Relaxed surfaces of BiGaO3 (R-3)

Miller indices refer to the conventional cell with roughly a = 5.2 Å, c = 19.4 Å. A slab's termination, or an adsorbate's site, needn't be the most stable one. Unless it was free, the lattice is the bulk crystal's, which may come from another functional.

A (0001) slab (6 Bi, 6 Ga and 18 O atoms), relaxed in r2SCAN+rVV10:
30
Lattice="5.2206 0 0 -2.6103 4.5212 0 0 0 30.812" pbc="T T F"
Bi 0 0 7.242
O 1.862 0.002 8.195
O 4.288 1.611 8.195
O 1.681 2.908 8.195
Ga 2.61 1.507 9.269
Ga 0 3.014 9.251
O 0.938 1.634 10.332
O -1.665 2.892 10.332
O 0.726 4.517 10.332
Bi 0 0 11.276
Bi 0 3.014 13.385
O 1.665 0.118 14.335
O 4.286 1.383 14.335
O 1.88 3.02 14.335
Ga 0 0 15.423
Ga 2.61 1.507 15.389
O 3.545 0.124 16.477
O 0.945 1.389 16.477
O 3.341 3.008 16.477
Bi 0 3.014 17.427
Bi 2.61 1.507 19.536
O -0.726 1.511 20.48
O 1.665 3.137 20.48
O -0.938 4.395 20.48
Ga 0 0 21.543
Ga 0 3.014 21.561
O 0.748 1.505 22.617
O -1.681 3.12 22.617
O 0.933 4.417 22.617
Bi 2.61 1.507 23.57

A (0001) slab (8 Bi, 8 Ga and 24 O atoms), relaxed in r2SCAN+rVV10 with the first 12 atoms held:
40
Lattice="5.2206 0 0 -2.6103 4.5212 0 0 0 36.9324" pbc="T T F"
Ga 0 0 15.431
Ga 2.61 1.507 15.381
O 3.55 0.139 16.505
O 0.956 1.378 16.505
O 3.325 3.004 16.505
Bi 0 3.014 17.462
Bi 2.61 1.507 19.471
O -0.715 1.517 20.428
O 1.654 3.144 20.428
O -0.939 4.382 20.428
Ga 0 0 21.501
Ga 0 3.014 21.551
Bi 0 0 7.252
O 1.862 0.002 8.205
O 4.288 1.611 8.205
O 1.681 2.908 8.205
Ga 2.61 1.507 9.279
Ga 0 3.014 9.261
O 0.939 1.634 10.342
O -1.665 2.891 10.342
O 0.726 4.517 10.342
Bi 0 0 11.286
Bi 0 3.014 13.391
O 1.663 0.117 14.34
O 4.288 1.382 14.34
O 1.88 3.022 14.34
O 0.731 1.499 22.592
O -1.678 3.139 22.592
O 0.947 4.404 22.592
Bi 2.61 1.507 23.541
Bi 0 0 25.647
O 1.884 0.004 26.591
O 4.275 1.63 26.591
O 1.672 2.887 26.591
Ga 2.61 1.507 27.671
Ga 0 3.014 27.654
O 0.929 1.613 28.727
O -1.678 2.91 28.727
O 0.748 4.519 28.727
Bi 0 0 29.681
